Relaxed structures from a DFT study of a vacancy of S beside a vacancy of S across the layer in free-standing monolayer 1T-PtS2

They can include metastable forms and reference structures, such as a clean host or a free molecule. Learned potentials proposed many of the starting structures, and made any amorphous part.

A slab (Pt25S48), relaxed in HSE06:
73
Lattice="17.6268 0 0 -8.8134 15.2653 0 0 0 18" pbc="T T F"
S 15.958 1.036 7.745
S 0.032 3.981 7.745
S 1.771 7.093 7.742
S -0.003 10.17 7.739
S 3.538 10.17 7.749
S 1.767 13.236 7.738
S 5.319 13.238 7.741
S 5.22 1.03 7.798
S 8.794 1.028 7.782
S 12.364 1.026 7.759
S 3.466 3.999 7.817
S 7.025 4.061 7.826
S 10.572 4.071 7.812
S 14.126 4.057 7.794
S -1.757 7.098 7.759
S 5.28 7.103 7.803
S 8.809 7.126 7.829
S 12.336 7.127 7.812
S -3.544 10.189 7.782
S 7.064 10.194 7.803
S 10.572 10.204 7.825
S -1.783 13.241 7.753
S -5.333 13.282 7.797
S 8.846 13.316 7.816
Pt -1.708 3.022 8.925
Pt 7.022 0.006 8.993
Pt 10.586 0.005 8.969
Pt 14.156 0.013 8.954
Pt 0.088 0.151 9
Pt 1.675 2.902 9.001
Pt 5.234 3.04 9.046
Pt 8.804 3.048 9.03
Pt 12.368 3.047 9.007
Pt -3.506 6.084 9.007
Pt 0.016 6.053 8.955
Pt 3.501 6.063 9.001
Pt 7.037 6.099 9.044
Pt 10.579 6.104 9.043
Pt -1.762 9.148 8.97
Pt 1.764 9.144 8.957
Pt -5.289 9.17 9.03
Pt 5.288 9.159 9
Pt 8.813 9.175 9.043
Pt -3.545 12.234 8.993
Pt -0.003 12.214 8.957
Pt 3.54 12.219 8.957
Pt -7.067 12.265 9.046
Pt 7.076 12.255 9
Pt 3.471 0.031 9.074
S 7.026 2.027 10.241
S 10.596 2.025 10.218
S 14.17 2.023 10.202
S -1.718 5.036 10.203
S 1.731 5.002 10.185
S 12.359 5.077 10.246
S -3.507 8.129 10.218
S 0.004 8.114 10.175
S 3.512 8.124 10.198
S -5.293 11.22 10.241
S -1.76 11.192 10.188
S 1.768 11.192 10.171
S 5.297 11.215 10.197
S 0.004 14.247 10.188
S -3.549 14.261 10.206
S 3.552 14.258 10.174
S 7.111 14.319 10.183
S 3.432 2.017 10.255
S 5.257 5.08 10.26
S 8.809 5.082 10.262
S 7.039 8.149 10.251
S 10.579 8.148 10.261
S 8.806 11.225 10.259
S -7.082 14.337 10.255

A slab (Pt25S48, charge -1, net moment 1 μB), relaxed in r2SCAN+rVV10:
73
Lattice="17.6178 0 0 -8.8089 15.2574 0 0 0 18" pbc="T T F"
S 12.359 1.032 7.739
S 15.96 1.031 7.748
S 0.039 3.972 7.747
S -1.761 7.089 7.738
S 1.767 7.085 7.723
S -0.004 10.163 7.709
S 3.54 10.162 7.726
S -1.784 13.236 7.726
S 1.767 13.231 7.71
S 5.318 13.236 7.724
S 5.217 1.031 7.772
S 8.79 1.035 7.756
S 3.497 4.019 7.77
S 7.035 4.064 7.803
S 10.564 4.073 7.798
S 14.095 4.069 7.764
S 5.282 7.097 7.78
S 8.806 7.122 7.815
S 12.326 7.124 7.798
S -3.549 10.179 7.756
S 7.066 10.187 7.78
S 10.568 10.185 7.804
S -5.332 13.276 7.772
S 8.838 13.27 7.771
Pt -1.693 3.012 8.945
Pt -0.004 12.208 8.949
Pt 7.014 0.006 8.986
Pt 10.58 0.005 8.965
Pt 14.148 0.013 8.962
Pt 0.087 0.151 9.002
Pt 1.675 2.901 9
Pt 5.232 3.039 9.038
Pt 8.8 3.046 9.035
Pt 12.365 3.046 9.014
Pt 0.016 6.05 8.961
Pt -3.502 6.078 9.014
Pt 3.495 6.053 8.999
Pt 7.033 6.095 9.047
Pt -1.762 9.144 8.965
Pt 1.762 9.138 8.953
Pt -5.285 9.165 9.035
Pt 5.285 9.155 9
Pt 8.809 9.171 9.047
Pt -3.545 12.231 8.986
Pt 3.537 12.214 8.953
Pt -7.063 12.259 9.039
Pt 7.076 12.256 9
Pt 3.454 0.04 9.055
Pt 10.574 6.101 9.051
S 10.589 2.016 10.245
S 14.162 2.021 10.228
S -1.716 5.034 10.228
S 1.732 5.037 10.228
S -3.499 8.131 10.245
S 0.002 8.124 10.196
S 3.505 8.122 10.22
S -1.755 11.185 10.202
S 1.764 11.187 10.185
S 5.289 11.212 10.22
S -3.524 14.241 10.236
S 0.006 14.237 10.202
S 3.536 14.245 10.197
S 7.075 14.29 10.229
S 3.421 2.021 10.253
S 7.02 2.019 10.261
S 5.252 5.073 10.276
S 8.804 5.078 10.291
S 12.354 5.073 10.274
S 7.03 8.147 10.274
S 10.575 8.146 10.291
S -5.286 11.22 10.262
S 8.803 11.224 10.277
S -7.086 14.337 10.254

A slab (Pt25S48, charge -2, net moment 2 μB), relaxed in r2SCAN+rVV10:
73
Lattice="17.6178 0 0 -8.8089 15.2574 0 0 0 18" pbc="T T F"
S 13.952 4.151 7.682
S 0.004 10.155 7.721
S -1.778 13.233 7.74
S 1.778 13.228 7.721
S 5.222 1.03 7.804
S 8.795 1.039 7.777
S 12.366 1.034 7.756
S 16.002 1.052 7.805
S 0.043 3.924 7.807
S 3.568 4.05 7.759
S 7.037 4.07 7.83
S 10.539 4.083 7.808
S -1.759 7.083 7.757
S 1.776 7.07 7.751
S 5.286 7.106 7.82
S 8.794 7.129 7.842
S 12.305 7.141 7.808
S -3.55 10.173 7.777
S 3.551 10.156 7.755
S 7.06 10.179 7.819
S 10.565 10.18 7.83
S 5.336 13.236 7.75
S 8.848 13.193 7.758
S -5.327 13.272 7.803
Pt 7.022 0.001 9.007
Pt 10.589 0.004 8.98
Pt 14.168 0.024 8.981
Pt -1.712 3.023 9
Pt 12.344 3.056 9.016
Pt 0.016 6.027 8.982
Pt 3.5 6.045 9.029
Pt 14.097 6.091 9.017
Pt -1.756 9.137 8.981
Pt 1.765 9.13 8.973
Pt 5.285 9.155 9.045
Pt -3.537 12.227 9.007
Pt 0.005 12.203 8.96
Pt 3.547 12.215 8.973
Pt 7.086 12.255 9.028
Pt 3.462 0.036 9.094
Pt 0.145 0.174 9.074
Pt 1.683 2.839 9.076
Pt 5.243 3.034 9.072
Pt 8.797 3.045 9.062
Pt 7.032 6.096 9.081
Pt 10.565 6.106 9.068
Pt -5.286 9.168 9.062
Pt 8.807 9.171 9.08
Pt -7.053 12.252 9.071
S 14.138 2.045 10.226
S -1.749 5.043 10.227
S 1.739 4.978 10.22
S 0.005 8.116 10.211
S -1.742 11.18 10.217
S 1.769 11.185 10.199
S 0.018 14.228 10.217
S 3.544 14.247 10.211
S 7.13 14.315 10.218
S 3.447 2.01 10.297
S 7.024 2.002 10.3
S 10.59 2.006 10.272
S 5.256 5.068 10.31
S 8.804 5.074 10.318
S 12.344 5.079 10.276
S -3.489 8.135 10.272
S 3.494 8.119 10.261
S 7.031 8.147 10.317
S 10.578 8.148 10.318
S -5.269 11.225 10.3
S 5.287 11.224 10.261
S 8.81 11.223 10.309
S -3.502 14.228 10.268
S -7.064 14.319 10.296

A slab (Pt25S48, charge -2), relaxed in r2SCAN+rVV10:
73
Lattice="17.6178 0 0 -8.8089 15.2574 0 0 0 18" pbc="T T F"
S 8.788 1.042 7.749
S 12.359 1.036 7.739
S 3.532 4.053 7.749
S -1.765 7.089 7.739
S 1.766 7.089 7.733
S -3.556 10.177 7.748
S -0.006 10.165 7.706
S 3.545 10.16 7.731
S -1.787 13.238 7.719
S 1.765 13.232 7.704
S 5.317 13.236 7.728
S 8.83 13.205 7.733
S 5.215 1.034 7.766
S 15.965 1.018 7.771
S 0.054 3.984 7.77
S 7.047 4.069 7.8
S 10.566 4.072 7.801
S 14.092 4.07 7.763
S 5.284 7.084 7.773
S 8.809 7.117 7.817
S 12.327 7.12 7.8
S 7.077 10.188 7.77
S 10.571 10.166 7.796
S -5.335 13.272 7.764
Pt -0.006 12.21 8.944
Pt 3.444 0.041 9.045
Pt 7.01 0.008 8.979
Pt 10.577 0.006 8.962
Pt 14.143 0.01 8.969
Pt 0.073 0.118 8.998
Pt 1.69 2.932 8.995
Pt -1.68 3.009 8.952
Pt 5.236 3.041 9.031
Pt 8.803 3.046 9.037
Pt 12.37 3.044 9.02
Pt -3.498 6.076 9.02
Pt 0.015 6.061 8.973
Pt 3.494 6.056 9.005
Pt 7.034 6.095 9.047
Pt -1.764 9.148 8.963
Pt 1.762 9.142 8.956
Pt -5.283 9.161 9.036
Pt 5.285 9.155 9.001
Pt 8.809 9.167 9.045
Pt -7.062 12.248 9.027
Pt -3.549 12.233 8.979
Pt 3.537 12.214 8.954
Pt 7.076 12.253 8.999
Pt 10.577 6.098 9.055
S 3.413 2.032 10.227
S 10.591 2.01 10.25
S 14.166 2.018 10.232
S -1.713 5.035 10.233
S -0.001 8.143 10.205
S 3.494 8.122 10.232
S -1.756 11.189 10.199
S 1.761 11.192 10.184
S 5.286 11.224 10.229
S -3.522 14.239 10.234
S 0.004 14.238 10.198
S 3.522 14.241 10.201
S -7.1 14.326 10.227
S 7.021 2.015 10.26
S 1.739 5.114 10.276
S 5.254 5.072 10.274
S 8.806 5.076 10.296
S 12.359 5.071 10.28
S -3.492 8.132 10.25
S 7.026 8.149 10.27
S 10.577 8.143 10.294
S -5.281 11.219 10.259
S 8.805 11.22 10.269
S 7.03 14.253 10.259

A slab (Pt25S48, charge -2, net moment 4 μB), relaxed in r2SCAN+rVV10:
73
Lattice="17.6178 0 0 -8.8089 15.2574 0 0 0 18" pbc="T T F"
S 12.361 1.043 7.723
S 13.935 4.162 7.655
S -1.769 7.084 7.723
S 1.768 7.083 7.722
S 0.003 10.157 7.71
S 3.544 10.161 7.722
S -1.758 13.222 7.748
S 1.776 13.229 7.709
S 5.322 13.238 7.72
S 5.26 1 7.804
S 8.796 1.039 7.755
S 15.959 1.066 7.772
S 0.01 3.957 7.772
S 3.498 4.024 7.791
S 7.024 4.066 7.804
S 10.529 4.089 7.775
S 5.284 7.099 7.774
S 8.789 7.132 7.804
S 12.295 7.147 7.775
S -3.548 10.173 7.755
S 7.065 10.183 7.772
S 10.563 10.194 7.803
S -5.282 13.255 7.803
S 8.836 13.266 7.787
Pt 3.51 0.008 9.047
Pt 10.59 0.005 8.963
Pt 14.145 0.024 8.956
Pt 0.111 0.191 9.005
Pt 1.654 2.86 9.003
Pt -1.749 3.045 8.954
Pt 5.237 3.028 9.044
Pt 8.791 3.048 9.034
Pt 12.328 3.064 8.984
Pt 0.005 6.048 8.958
Pt 3.502 6.064 9
Pt 7.027 6.097 9.045
Pt 10.555 6.113 9.035
Pt 14.082 6.101 8.985
Pt -1.755 9.136 8.963
Pt 1.768 9.134 8.953
Pt -5.29 9.173 9.034
Pt 5.286 9.155 8.998
Pt 8.805 9.176 9.044
Pt -3.51 12.208 9.014
Pt 0.017 12.197 8.962
Pt 3.545 12.213 8.952
Pt 7.071 12.245 8.998
Pt -7.05 12.261 9.042
Pt -1.756 15.246 9.014
S 3.425 1.986 10.232
S 10.585 2.013 10.242
S 14.119 2.052 10.197
S 1.737 5.042 10.212
S -1.764 5.057 10.197
S 12.33 5.088 10.25
S -3.497 8.137 10.242
S 0.01 8.117 10.195
S 3.508 8.127 10.224
S -1.722 11.162 10.222
S 1.784 11.177 10.192
S 5.288 11.21 10.223
S 0.044 14.221 10.221
S 3.547 14.243 10.194
S -7.054 14.35 10.232
S 7.076 14.285 10.209
S 7.022 2.009 10.275
S 5.252 5.073 10.278
S 8.796 5.081 10.287
S 7.029 8.149 10.275
S 10.569 8.152 10.287
S -5.276 11.224 10.275
S 8.804 11.225 10.277
S -3.36 14.147 10.345

A slab (Pt25S48, charge -2), relaxed in HSE06:
73
Lattice="17.6268 0 0 -8.8134 15.2653 0 0 0 18" pbc="T T F"
S -0.008 10.171 7.721
S 3.546 10.165 7.745
S -1.791 13.246 7.73
S 1.765 13.241 7.719
S 5.319 13.239 7.748
S 8.831 13.186 7.739
S 5.221 1.04 7.782
S 8.793 1.045 7.768
S 12.362 1.04 7.759
S 15.963 1.014 7.797
S 0.053 4.001 7.796
S 3.546 4.069 7.764
S 7.055 4.073 7.823
S 10.577 4.075 7.827
S 14.108 4.068 7.795
S -1.771 7.096 7.76
S 1.77 7.096 7.755
S 5.296 7.096 7.795
S 8.819 7.117 7.842
S 12.334 7.119 7.826
S -3.559 10.18 7.767
S 7.078 10.179 7.791
S 10.577 10.165 7.818
S -5.34 13.272 7.78
Pt -0.008 12.218 8.937
Pt 3.448 0.039 9.044
Pt 7.014 0.01 8.973
Pt 10.581 0.006 8.96
Pt 14.146 0.007 8.971
Pt 0.066 0.104 9
Pt 1.699 2.947 8.995
Pt -1.683 3.013 8.954
Pt 5.244 3.046 9.029
Pt 8.809 3.048 9.039
Pt 12.376 3.043 9.025
Pt -3.498 6.08 9.025
Pt 0.015 6.072 8.977
Pt 3.501 6.07 9.007
Pt -5.286 9.163 9.038
Pt -1.765 9.155 8.961
Pt 1.762 9.151 8.954
Pt 5.288 9.159 9.001
Pt 8.815 9.168 9.048
Pt -7.066 12.246 9.024
Pt -3.552 12.238 8.973
Pt 3.535 12.22 8.95
Pt 7.074 12.249 8.997
Pt 7.041 6.098 9.051
Pt 10.585 6.1 9.063
S 3.427 2.037 10.202
S 7.028 2.013 10.239
S 10.596 2.009 10.231
S 14.169 2.013 10.216
S -1.711 5.046 10.219
S -3.492 8.138 10.231
S 3.499 8.14 10.21
S -0.002 8.154 10.182
S -5.279 11.222 10.239
S -1.758 11.2 10.173
S 1.756 11.202 10.159
S 5.28 11.221 10.206
S 8.807 11.222 10.247
S -0.001 14.244 10.172
S 3.52 14.246 10.178
S 7.021 14.246 10.245
S -7.101 14.318 10.204
S -3.533 14.251 10.202
S 1.744 5.143 10.27
S 5.258 5.078 10.254
S 8.812 5.077 10.281
S 12.368 5.072 10.268
S 10.585 8.147 10.279
S 7.03 8.153 10.256

A slab (Pt25S48, charge -2), relaxed in HSE06:
73
Lattice="17.6268 0 0 -8.8134 15.2653 0 0 0 18" pbc="T T F"
S 8.844 12.888 7.618
S 14.01 4.135 7.83
S 0 10.173 7.815
S 3.549 10.161 7.838
S 1.773 13.249 7.804
S 5.332 13.248 7.805
S -1.782 13.252 7.831
S 5.225 1.039 7.908
S 8.798 1.043 7.876
S 12.371 1.047 7.855
S 16.026 1.072 7.927
S 0.04 3.99 7.917
S 3.521 4.039 7.912
S 7.033 4.062 7.939
S 10.551 4.076 7.917
S -1.765 7.103 7.866
S 1.775 7.093 7.861
S 5.283 7.095 7.914
S 8.8 7.099 7.921
S 12.316 7.131 7.909
S 7.047 10.141 7.87
S -3.554 10.179 7.867
S 10.584 10.15 7.889
S -5.329 13.28 7.877
Pt 14.185 0.02 9.038
Pt 0.003 12.222 9.029
Pt 3.551 12.228 9.024
Pt 7.092 12.223 9.02
Pt 7.023 0.005 9.086
Pt 10.596 0.008 9.054
Pt 8.802 3.045 9.146
Pt -1.726 3.065 9.077
Pt 12.355 3.058 9.107
Pt -3.523 6.109 9.111
Pt 0.011 6.073 9.084
Pt 3.503 6.072 9.123
Pt 10.571 6.104 9.147
Pt -5.289 9.169 9.131
Pt -1.761 9.16 9.061
Pt 1.765 9.155 9.052
Pt 5.286 9.157 9.106
Pt 8.81 9.157 9.114
Pt -3.545 12.238 9.071
Pt 10.56 12.221 9.075
Pt 3.447 0.028 9.162
Pt 0.128 0.216 9.214
Pt 1.714 2.935 9.157
Pt 5.244 3.038 9.163
Pt 7.035 6.094 9.157
S 1.773 11.21 10.246
S 3.56 14.252 10.246
S 7.186 14.289 10.174
S 10.594 2.008 10.331
S 14.15 2.033 10.289
S -1.749 5.086 10.318
S 1.735 5.059 10.332
S 3.491 8.14 10.324
S -3.487 8.153 10.339
S 0.002 8.156 10.284
S -5.274 11.231 10.341
S -1.746 11.203 10.269
S 5.286 11.231 10.291
S 8.806 11.21 10.291
S -3.508 14.231 10.322
S 0.017 14.241 10.27
S -7.097 14.275 10.3
S 3.448 2.006 10.36
S 7.03 2.007 10.359
S 5.258 5.082 10.382
S 8.808 5.079 10.38
S 12.352 5.088 10.351
S 7.037 8.153 10.352
S 10.576 8.153 10.358

A slab (Pt25S48, charge -1, net moment 1 μB), relaxed in HSE06:
73
Lattice="17.6268 0 0 -8.8134 15.2653 0 0 0 18" pbc="T T F"
S 1.774 7.093 7.742
S -0.002 10.168 7.729
S 3.544 10.166 7.743
S 1.769 13.236 7.729
S 5.319 13.236 7.742
S 5.234 1.026 7.803
S 8.799 1.035 7.777
S 12.362 1.032 7.756
S 15.956 1.027 7.772
S 0.037 3.986 7.771
S 3.52 4.031 7.787
S 7.044 4.065 7.825
S 10.568 4.075 7.815
S 14.078 4.083 7.762
S -1.764 7.096 7.755
S 5.292 7.102 7.798
S 8.814 7.122 7.832
S 12.331 7.128 7.814
S -3.548 10.18 7.776
S 7.071 10.183 7.797
S 10.577 10.185 7.822
S -1.78 13.24 7.752
S -5.322 13.273 7.802
S 8.844 13.254 7.786
Pt -1.703 3.018 8.947
Pt 7.028 0.002 8.994
Pt 10.586 0.003 8.966
Pt 14.146 0.009 8.961
Pt 0.064 0.103 9.005
Pt 1.706 2.946 9.003
Pt 5.25 3.04 9.04
Pt 8.808 3.046 9.037
Pt 12.366 3.048 9.009
Pt -3.508 6.085 9.008
Pt 0.014 6.062 8.961
Pt 3.507 6.066 8.999
Pt 7.042 6.098 9.046
Pt 10.581 6.103 9.049
Pt -1.76 9.148 8.965
Pt 1.766 9.144 8.953
Pt -5.285 9.167 9.035
Pt 5.291 9.157 8.998
Pt 8.816 9.17 9.044
Pt -3.539 12.231 8.993
Pt 0 12.212 8.951
Pt 3.539 12.217 8.952
Pt 7.076 12.248 8.997
Pt -7.059 12.251 9.038
Pt 3.467 0.033 9.057
S 3.442 2.024 10.234
S 7.033 2.017 10.247
S 10.596 2.014 10.226
S 14.16 2.023 10.2
S -1.723 5.044 10.2
S 1.739 5.053 10.207
S 12.361 5.075 10.25
S -3.498 8.135 10.225
S 0.006 8.129 10.176
S 3.511 8.131 10.199
S -5.282 11.219 10.245
S -1.749 11.187 10.186
S 1.768 11.191 10.166
S 5.291 11.213 10.199
S -3.499 14.232 10.239
S 0.013 14.239 10.186
S 3.539 14.248 10.176
S -7.082 14.324 10.234
S 7.069 14.284 10.207
S 5.263 5.08 10.257
S 8.811 5.08 10.271
S 7.038 8.149 10.254
S 10.582 8.147 10.27
S 8.807 11.22 10.255

A slab (Pt25S48, charge -2, net moment 2 μB), relaxed in HSE06:
73
Lattice="17.6268 0 0 -8.8134 15.2653 0 0 0 18" pbc="T T F"
S 13.934 4.167 7.691
S 0 10.163 7.747
S 1.775 13.237 7.747
S 5.228 1.03 7.842
S 8.796 1.043 7.806
S 12.363 1.038 7.779
S 15.993 1.046 7.828
S 0.04 3.945 7.828
S 3.577 4.06 7.788
S 10.536 4.088 7.837
S -1.768 7.092 7.779
S 1.777 7.082 7.776
S 5.289 7.115 7.849
S 12.304 7.15 7.837
S -3.556 10.179 7.806
S 3.55 10.163 7.782
S 7.059 10.18 7.849
S -1.783 13.242 7.773
S 5.331 13.239 7.776
S 8.849 13.191 7.788
S -5.328 13.276 7.842
S 7.041 4.075 7.863
S 8.796 7.134 7.871
S 10.568 10.184 7.862
Pt 7.026 0.002 9.021
Pt 10.589 0.006 8.987
Pt 14.162 0.024 8.985
Pt -1.711 3.023 9.003
Pt 12.343 3.061 9.018
Pt 0.009 6.042 8.985
Pt 3.504 6.059 9.037
Pt 14.096 6.099 9.018
Pt -1.761 9.145 8.987
Pt 1.763 9.139 8.98
Pt -3.539 12.233 9.021
Pt 0.002 12.211 8.968
Pt 3.543 12.222 8.98
Pt 7.081 12.254 9.037
Pt 3.46 0.037 9.105
Pt 0.115 0.131 9.076
Pt 1.707 2.888 9.076
Pt 5.252 3.039 9.083
Pt 8.8 3.049 9.073
Pt 7.035 6.102 9.091
Pt 10.567 6.112 9.076
Pt -5.291 9.173 9.073
Pt 5.285 9.161 9.054
Pt 8.809 9.175 9.091
Pt -7.057 12.25 9.083
S 14.136 2.049 10.203
S 1.735 4.999 10.206
S -1.757 5.051 10.203
S 0.001 8.125 10.197
S 3.494 8.131 10.249
S -1.743 11.186 10.206
S 1.765 11.193 10.188
S 5.281 11.227 10.249
S 0.017 14.235 10.206
S 3.541 14.255 10.197
S 7.115 14.316 10.206
S 3.46 2.019 10.288
S 7.031 2.004 10.293
S 10.589 2.005 10.26
S 5.258 5.078 10.3
S 8.806 5.08 10.309
S 12.348 5.083 10.26
S -3.493 8.145 10.26
S 7.032 8.153 10.308
S 10.58 8.152 10.309
S -5.27 11.227 10.293
S 8.808 11.226 10.3
S -3.487 14.225 10.277
S -7.07 14.312 10.287

A slab (Pt25S48, charge +2), relaxed in rev-vdW-DF2:
73
Lattice="17.756 0 0 -8.878 15.3771 0 0 0 18" pbc="T T F"
S 12.46 1.018 7.739
S 16.075 1.043 7.714
S 0.031 4.009 7.714
S -1.754 7.153 7.738
S 1.786 7.163 7.716
S 0.001 10.25 7.738
S 3.553 10.25 7.743
S 1.777 13.326 7.738
S 5.343 13.325 7.717
S 5.254 1.027 7.789
S 8.855 1.023 7.77
S 3.463 4.02 7.842
S 7.07 4.085 7.791
S 10.645 4.094 7.769
S 14.219 4.092 7.759
S 5.312 7.162 7.774
S 8.872 7.18 7.778
S 12.43 7.187 7.768
S -3.561 10.273 7.769
S 7.107 10.271 7.774
S 10.651 10.288 7.791
S -1.788 13.334 7.752
S -5.364 13.389 7.789
S 8.904 13.444 7.842
Pt -1.738 3.054 8.895
Pt 7.079 0.001 9.011
Pt 10.664 0.004 8.976
Pt 14.254 0.002 8.954
Pt 0.072 0.122 9.001
Pt 1.707 2.952 9
Pt 5.278 3.073 9.043
Pt 8.868 3.071 9.019
Pt 12.453 3.074 8.985
Pt -3.539 6.131 8.985
Pt 0.023 6.107 8.954
Pt 3.542 6.134 8.998
Pt 7.093 6.146 9.021
Pt 10.656 6.149 9.013
Pt -5.328 9.237 9.019
Pt -1.774 9.215 8.976
Pt 1.776 9.215 8.974
Pt 5.327 9.226 8.998
Pt 8.878 9.237 9.021
Pt -7.125 12.346 9.043
Pt -3.564 12.322 9.011
Pt -0.003 12.303 8.982
Pt 3.561 12.307 8.975
Pt 7.112 12.319 8.998
Pt 3.513 0.022 9.103
S 14.277 2.049 10.208
S 10.677 2.053 10.226
S 1.75 5.01 10.156
S -1.739 5.064 10.208
S 12.442 5.119 10.244
S -3.542 8.18 10.225
S 0.002 8.166 10.204
S 3.547 8.182 10.222
S -1.777 11.265 10.226
S 1.782 11.273 10.217
S 5.342 11.29 10.222
S -3.564 14.359 10.238
S 0.009 14.358 10.227
S 3.583 14.367 10.205
S 7.19 14.432 10.157
S 3.459 2.031 10.286
S 7.072 2.057 10.257
S 5.311 5.128 10.28
S 8.877 5.127 10.257
S 7.101 8.202 10.253
S 10.652 8.202 10.257
S -5.348 11.299 10.257
S 8.868 11.289 10.28
S -7.132 14.441 10.286

A slab (Pt25S48, charge +1, net moment 1 μB), relaxed in rev-vdW-DF2:
73
Lattice="17.756 0 0 -8.878 15.3771 0 0 0 18" pbc="T T F"
S 12.462 1.025 7.739
S 16.083 1.047 7.71
S 0.032 4.001 7.709
S -1.759 7.148 7.739
S 1.785 7.149 7.716
S 0 10.246 7.727
S 3.559 10.247 7.734
S -1.792 13.337 7.745
S 1.78 13.329 7.727
S 5.354 13.332 7.717
S 5.251 1.031 7.787
S 8.856 1.029 7.768
S 3.463 4.01 7.827
S 7.069 4.086 7.804
S 10.645 4.098 7.784
S 14.221 4.091 7.765
S 5.312 7.157 7.783
S 8.87 7.18 7.799
S 12.427 7.185 7.784
S -3.566 10.269 7.768
S 7.112 10.274 7.783
S 10.649 10.288 7.804
S -5.37 13.389 7.787
S 8.913 13.448 7.827
Pt -1.724 3.046 8.909
Pt 0.021 6.094 8.95
Pt 7.074 0.003 9.004
Pt 10.666 0.005 8.972
Pt 14.265 0.01 8.95
Pt 0.094 0.162 9
Pt 1.682 2.913 9
Pt 5.267 3.065 9.05
Pt 8.866 3.07 9.028
Pt 12.458 3.072 8.996
Pt -3.534 6.128 8.996
Pt 3.53 6.113 9
Pt 7.088 6.144 9.037
Pt 10.655 6.15 9.031
Pt -5.328 9.239 9.028
Pt -1.774 9.213 8.971
Pt 1.777 9.21 8.962
Pt 5.327 9.226 9
Pt 8.877 9.242 9.037
Pt -3.568 12.324 9.004
Pt -0.002 12.303 8.968
Pt 3.565 12.308 8.963
Pt 7.124 12.339 9
Pt -7.124 12.359 9.05
Pt 3.5 0.03 9.091
S 10.676 2.046 10.232
S 14.28 2.044 10.213
S 1.741 5.004 10.172
S -1.733 5.063 10.213
S -3.536 8.184 10.231
S 0.005 8.165 10.196
S 3.542 8.179 10.216
S -1.773 11.267 10.216
S 1.784 11.272 10.201
S 5.341 11.296 10.216
S -3.567 14.361 10.235
S 0.009 14.355 10.216
S 3.585 14.366 10.196
S 7.191 14.443 10.173
S 3.449 2.028 10.29
S 7.07 2.05 10.261
S 5.299 5.12 10.283
S 8.874 5.123 10.272
S 12.446 5.116 10.255
S 7.095 8.206 10.265
S 10.654 8.206 10.272
S -5.343 11.304 10.261
S 8.869 11.303 10.283
S -7.134 14.451 10.291

A slab (Pt25S48), relaxed in rev-vdW-DF2:
73
Lattice="17.756 0 0 -8.878 15.3771 0 0 0 18" pbc="T T F"
S 12.462 1.034 7.736
S 16.093 1.051 7.708
S 0.033 3.99 7.707
S -1.767 7.143 7.735
S 1.784 7.135 7.713
S -0.002 10.242 7.712
S 3.566 10.243 7.723
S -1.797 13.339 7.734
S 1.783 13.333 7.712
S 5.367 13.34 7.714
S 5.249 1.036 7.782
S 8.857 1.037 7.763
S 3.466 4 7.81
S 7.07 4.089 7.814
S 10.644 4.102 7.797
S 14.22 4.092 7.767
S 5.314 7.152 7.789
S 8.869 7.181 7.819
S 12.423 7.184 7.797
S -3.573 10.264 7.763
S 7.117 10.275 7.79
S 10.648 10.286 7.815
S -5.375 13.389 7.783
S 8.923 13.45 7.811
Pt 14.275 0.018 8.944
Pt -1.708 3.036 8.924
Pt 0.02 6.081 8.943
Pt 1.777 9.206 8.948
Pt 3.57 12.31 8.948
Pt 7.07 0.005 8.994
Pt 10.667 0.006 8.964
Pt 0.114 0.198 9.001
Pt 1.662 2.878 9
Pt 8.864 3.07 9.036
Pt 12.462 3.07 9.005
Pt -3.53 6.125 9.005
Pt 3.518 6.093 8.999
Pt 10.655 6.15 9.049
Pt -5.329 9.241 9.036
Pt -1.774 9.212 8.964
Pt 5.327 9.226 9
Pt -3.572 12.327 8.995
Pt -0.001 12.302 8.951
Pt 7.136 12.36 9.001
Pt 3.484 0.039 9.076
Pt 5.257 3.058 9.055
Pt 7.084 6.142 9.052
Pt 8.876 9.247 9.052
Pt -7.122 12.372 9.057
S 10.675 2.038 10.237
S 14.283 2.04 10.217
S 1.731 5.002 10.188
S -1.727 5.063 10.217
S -3.53 8.188 10.237
S 0.006 8.167 10.185
S 3.536 8.177 10.21
S -1.769 11.269 10.203
S 1.785 11.271 10.181
S 5.339 11.301 10.211
S -3.566 14.361 10.233
S 0.01 14.351 10.203
S 3.584 14.364 10.186
S 7.187 14.453 10.19
S 3.44 2.024 10.292
S 7.069 2.042 10.264
S 5.287 5.112 10.286
S 8.871 5.119 10.288
S 12.451 5.113 10.265
S 7.087 8.21 10.277
S 10.655 8.21 10.288
S -5.335 11.309 10.265
S 8.87 11.318 10.287
S -7.135 14.462 10.293
